Relaxed structures: K2SCl4Br2

Films of K2SCl4Br2 with (101) faces were cut to different thicknesses. Each has the bulk's composition, and bare surfaces. Indices refer to the conventional cell of the ordered crystal (I4/m). The in-plane lattice was held at the bulk's, and all atoms relaxed.

K2SCl4Br2 (I4/m), relaxed in HSE06 (VASP):
{"group": "I4/m", "cell": {"a": 7.089, "c": 10.203}, "sites": [["Br", "4e", 0, 0, 0.2424], ["Cl", "8h", 0.1939, 0.2605, 0], ["K", "4d", 0, 0.5, 0.25], ["S", "2a", 0, 0, 0]]}

K2SCl4Br2 (I4/m), relaxed in PBEsol (Quantum ESPRESSO):
{"group": "I4/m", "cell": {"a": 6.923, "c": 9.934}, "sites": [["Br", "4e", 0, 0, 0.2493], ["Cl", "8h", 0.2079, 0.261, 0], ["K", "4d", 0, 0.5, 0.25], ["S", "2a", 0, 0, 0]]}

K2SCl4Br2 (I4/m), relaxed in r2SCAN (VASP):
{"group": "I4/m", "cell": {"a": 6.977, "c": 10.136}, "sites": [["Br", "4e", 0, 0, 0.2466], ["Cl", "8h", 0.2027, 0.2648, 0], ["K", "4d", 0, 0.5, 0.25], ["S", "2a", 0, 0, 0]]}

The (101) surface of K2SCl4Br2 (I4/m), 5.7 Å film, relaxed in HSE06 (VASP):
9
Lattice="7.0891 0 0 -3.5446 6.2123 0 0 0 15.9691" pbc="T T F"
Br -0.21 5.986 6.441
Cl -1.453 2.846 6.659
Cl 1.78 3.278 6.739
K 3.469 6.111 6.919
S 0 4.053 7.985
K 3.621 1.996 9.05
Cl -1.78 4.829 9.23
Cl 1.453 5.26 9.31
Br 0.21 2.12 9.528

The (101) surface of K2SCl4Br2 (I4/m), 5.7 Å film, relaxed in PBEsol (Quantum ESPRESSO):
9
Lattice="6.9233 0 0 -3.4616 6.0549 0 0 0 15.9691" pbc="T T F"
Br -0.083 5.877 6.419
Cl -1.564 2.839 6.688
Cl 1.703 3.02 6.723
K 3.427 5.983 6.887
S 0 3.951 7.985
K 3.496 1.919 9.082
Cl -1.703 4.881 9.246
Cl 1.564 5.062 9.281
Br 0.083 2.024 9.55

The (101) surface of K2SCl4Br2 (I4/m), 5.7 Å film, relaxed in r2SCAN (VASP):
9
Lattice="6.9773 0 0 -3.4887 6.1535 0 0 0 15.9691" pbc="T T F"
Br -0.146 5.977 6.428
Cl -1.517 2.848 6.651
Cl 1.766 3.166 6.722
K 3.422 6.06 6.881
S 0 4.015 7.985
K 3.555 1.97 9.088
Cl -1.766 4.864 9.247
Cl 1.517 5.182 9.318
Br 0.146 2.052 9.541

The (101) surface of K2SCl4Br2 (I4/m), 11.3 Å film, relaxed in HSE06 (VASP):
18
Lattice="7.0891 0 0 -3.5446 6.2123 0 0 0 21.6383" pbc="T T F"
Br 0.01 5.917 6.279
Cl -1.612 2.98 6.643
Cl 1.626 2.978 6.639
K 3.559 6.117 6.838
S 0.012 4.011 7.839
Cl 1.647 5.068 9.147
Cl -1.62 5.072 9.156
K 3.558 1.826 9.366
Br 0.011 2.118 9.462
Br 3.533 3.829 12.176
K -0.014 4.122 12.273
Cl 1.897 0.88 12.492
Cl 5.165 0.875 12.482
S 3.533 1.937 13.799
K 3.53 6.043 14.8
Cl 1.918 2.969 14.999
Cl 5.157 2.967 14.995
Br 3.534 0.03 15.359

The (101) surface of K2SCl4Br2 (I4/m), 11.3 Å film, relaxed in PBEsol (Quantum ESPRESSO):
18
Lattice="6.9233 0 0 -3.4616 6.0549 0 0 0 21.6383" pbc="T T F"
Br -0.004 5.81 6.363
Cl 1.625 2.844 6.715
Cl 5.267 2.858 6.714
K 3.45 5.936 6.878
S -0.012 3.895 7.926
Cl 1.618 4.938 9.236
Cl -1.635 4.952 9.231
K 3.447 1.806 9.345
Br -0.021 2.002 9.541
Br 3.482 3.795 12.097
K 0.015 3.99 12.293
Cl 5.097 0.844 12.407
Cl 1.844 0.859 12.402
S 3.474 1.902 13.712
K 3.474 5.915 14.761
Cl 5.117 2.939 14.924
Cl 1.836 2.952 14.923
Br 0.004 6.041 15.275

The (101) surface of K2SCl4Br2 (I4/m), 11.3 Å film, relaxed in r2SCAN (VASP):
18
Lattice="6.9773 0 0 -3.4887 6.1535 0 0 0 21.6383" pbc="T T F"
Br 0.002 5.915 6.319
Cl -1.659 2.937 6.674
Cl 1.637 2.922 6.671
K 3.485 6.041 6.835
S -0.006 3.972 7.891
Cl -1.64 5.039 9.217
Cl 1.64 5.024 9.216
K 3.481 1.828 9.347
Br -0.012 2.058 9.513
Br 3.501 3.834 12.125
K 0.008 4.064 12.291
Cl 1.849 0.867 12.422
Cl 5.128 0.852 12.421
S 3.494 1.919 13.747
K 3.492 6.003 14.804
Cl 1.851 2.969 14.967
Cl 5.148 2.954 14.964
Br -0.002 6.129 15.319

The (101) surface of K2SCl4Br2 (I4/m), 17.0 Å film, relaxed in HSE06 (VASP):
27
Lattice="7.0891 0 0 -3.5446 6.2123 0 0 0 27.3076" pbc="T T F"
Br -0.148 5.933 6.317
Cl -1.448 2.83 6.485
Cl 1.767 3.163 6.6
K 3.459 5.992 6.812
S -0.001 3.96 7.783
Cl -1.777 4.764 9.074
Cl 1.481 5.134 9.206
K 3.611 1.867 9.325
Br 0.15 2.008 9.327
Cl 2.134 0.788 12.212
Br 3.465 3.898 12.207
K -0.021 4 12.198
Cl 5.361 1.115 12.475
S 3.545 1.894 13.654
Cl 1.728 2.674 14.832
Cl 4.955 3 15.096
K 3.566 6.001 15.11
Br 0.08 6.103 15.1
Br -0.15 1.78 17.981
K 3.479 1.921 17.982
Cl 2.064 4.867 18.102
Cl -1.767 5.237 18.234
S 3.545 6.04 19.525
K 0.086 4.009 20.496
Cl 5.322 0.625 20.708
Cl 1.448 0.959 20.823
Br 3.693 4.067 20.991

The (101) surface of K2SCl4Br2 (I4/m), 17.0 Å film, relaxed in PBEsol (Quantum ESPRESSO):
27
Lattice="6.9233 0 0 -3.4616 6.0549 0 0 0 27.3076" pbc="T T F"
Br -0.161 5.875 6.438
Cl -1.557 2.779 6.629
Cl 1.713 3.05 6.713
K 3.35 5.893 6.89
S -0.043 3.904 7.92
Cl -1.78 4.757 9.215
K 3.468 1.864 9.349
Cl 1.468 5.032 9.312
Br 0.078 1.957 9.469
Br 3.382 3.826 12.168
Cl 1.975 0.747 12.268
K -0.033 3.892 12.274
Cl 5.229 0.998 12.433
S 3.462 1.846 13.654
Cl 1.694 2.694 14.875
Cl 4.948 2.946 15.04
K 3.495 5.855 15.033
Br 0.08 5.921 15.139
Br -0.078 1.736 17.839
K 3.455 1.829 17.958
Cl 1.994 4.715 17.995
Cl -1.682 4.99 18.092
S 3.504 5.843 19.388
K 0.112 3.854 20.418
Cl 5.21 0.643 20.594
Cl 1.557 0.914 20.678
Br 3.622 3.872 20.87

The (101) surface of K2SCl4Br2 (I4/m), 17.0 Å film, relaxed in r2SCAN (VASP):
27
Lattice="6.9773 0 0 -3.4887 6.1535 0 0 0 27.3076" pbc="T T F"
Br -0.151 5.967 6.367
Cl -1.546 2.841 6.554
Cl 1.741 3.118 6.651
K 3.379 5.988 6.826
S -0.034 3.969 7.857
Cl -1.792 4.821 9.163
K 3.512 1.888 9.323
Cl 1.481 5.114 9.276
Br 0.088 2 9.413
Cl 2.011 0.766 12.24
Br 3.404 3.885 12.171
K -0.037 3.965 12.245
Cl 5.283 1.044 12.431
S 3.489 1.876 13.654
Cl 1.694 2.708 14.877
Cl 4.966 2.987 15.068
K 3.525 5.941 15.062
Br 0.084 6.021 15.136
Br -0.088 1.753 17.894
K 3.465 1.864 17.985
Cl 2.008 4.792 18.032
Cl -1.697 5.085 18.145
S 3.522 5.937 19.451
K 0.109 3.918 20.482
Cl 5.237 0.634 20.656
Cl 1.546 0.911 20.754
Br 3.64 3.939 20.941

The (101) surface of K2SCl4Br2 (I4/m), 22.7 Å film, relaxed in HSE06 (VASP):
36
Lattice="7.0891 0 0 -3.5446 6.2123 0 0 0 32.9768" pbc="T T F"
Br -0.197 5.949 6.305
Cl -1.467 2.838 6.442
Cl 1.736 3.184 6.563
K 3.414 5.986 6.786
S -0.038 3.959 7.75
Cl -1.821 4.738 9.043
Cl 1.441 5.134 9.193
K 3.582 1.864 9.306
Br 0.126 2.001 9.279
Cl 2.132 0.8 12.145
K -0.02 4.019 12.126
Br 3.465 3.914 12.189
Cl 5.368 1.138 12.445
S 3.533 1.906 13.62
Cl 1.708 2.671 14.774
K 3.569 6.03 15.006
Br 0.057 6.091 15.042
Cl 4.919 2.987 15.079
Br -0.057 1.751 17.935
Cl 2.17 4.854 17.898
K 3.52 1.812 17.971
Cl -1.708 5.171 18.203
S 3.556 5.936 19.357
Cl 5.266 0.491 20.532
Cl 1.413 0.829 20.832
Br 3.624 3.927 20.788
K 0.02 3.823 20.85
Br -0.126 5.84 23.698
K 3.507 5.977 23.671
Cl -1.441 2.707 23.784
Cl 1.821 3.104 23.933
S 0.038 3.882 25.227
K 3.675 1.856 26.19
Cl -1.736 4.658 26.414
Cl 1.467 5.003 26.535
Br 0.197 1.893 26.672

The (101) surface of K2SCl4Br2 (I4/m), 22.7 Å film, relaxed in PBEsol (Quantum ESPRESSO):
36
Lattice="6.9233 0 0 -3.4616 6.0549 0 0 0 32.9768" pbc="T T F"
Br -0.147 5.92 6.433
Cl -1.545 2.824 6.605
Cl 1.722 3.089 6.699
K 3.358 5.928 6.873
S -0.035 3.94 7.905
Cl -1.774 4.788 9.201
K 3.479 1.912 9.342
Cl 1.476 5.06 9.306
Br 0.078 1.987 9.446
Cl 1.998 0.799 12.186
K -0.021 3.932 12.229
Br 3.416 3.873 12.191
Cl 5.244 1.035 12.456
S 3.439 1.865 13.642
Cl 1.635 2.695 14.817
K 3.447 5.87 15.04
Cl 4.884 2.925 15.101
Br 0 5.907 15.089
Br 0 1.735 17.888
K 3.477 1.773 17.937
Cl 2.039 4.718 17.876
Cl -1.635 4.948 18.16
S 3.484 5.778 19.335
Cl 5.141 0.553 20.521
K 0.021 3.711 20.748
Cl 1.464 0.789 20.791
Br 3.508 3.77 20.785
Br -0.078 5.655 23.531
K 3.445 5.731 23.634
Cl -1.476 2.583 23.671
Cl 1.774 2.855 23.776
S 0.035 3.703 25.072
K 3.566 1.715 26.104
Cl -1.722 4.554 26.278
Cl 1.545 4.819 26.372
Br 0.147 1.722 26.544

The (101) surface of K2SCl4Br2 (I4/m), 22.7 Å film, relaxed in r2SCAN (VASP):
36
Lattice="6.9773 0 0 -3.4887 6.1535 0 0 0 32.9768" pbc="T T F"
Br -0.15 6.018 6.364
Cl -1.544 2.892 6.521
Cl 1.739 3.165 6.628
K 3.377 6.02 6.799
S -0.038 4.006 7.837
Cl -1.8 4.849 9.144
K 3.512 1.929 9.306
Cl 1.477 5.143 9.263
Br 0.079 2.024 9.379
Cl 2.032 0.806 12.162
Br 3.42 3.928 12.174
K -0.035 3.998 12.194
Cl 5.299 1.089 12.436
S 3.47 1.9 13.631
Cl 1.642 2.708 14.815
K 3.498 5.964 15.026
Cl 4.906 2.985 15.102
Br 0.03 6.016 15.079
Br -0.03 1.751 17.898
Cl 2.071 4.782 17.875
K 3.479 1.803 17.951
Cl -1.642 5.059 18.162
S 3.508 5.868 19.345
Cl 5.167 0.525 20.54
Cl 1.457 0.808 20.815
K 0.035 3.77 20.783
Br 3.558 3.839 20.803
Br -0.079 5.743 23.597
Cl -1.477 2.624 23.713
K 3.466 5.838 23.671
Cl 1.8 2.918 23.833
S 0.038 3.761 25.139
K 3.6 1.747 26.178
Cl -1.739 4.602 26.349
Cl 1.544 4.875 26.455
Br 0.15 1.749 26.613
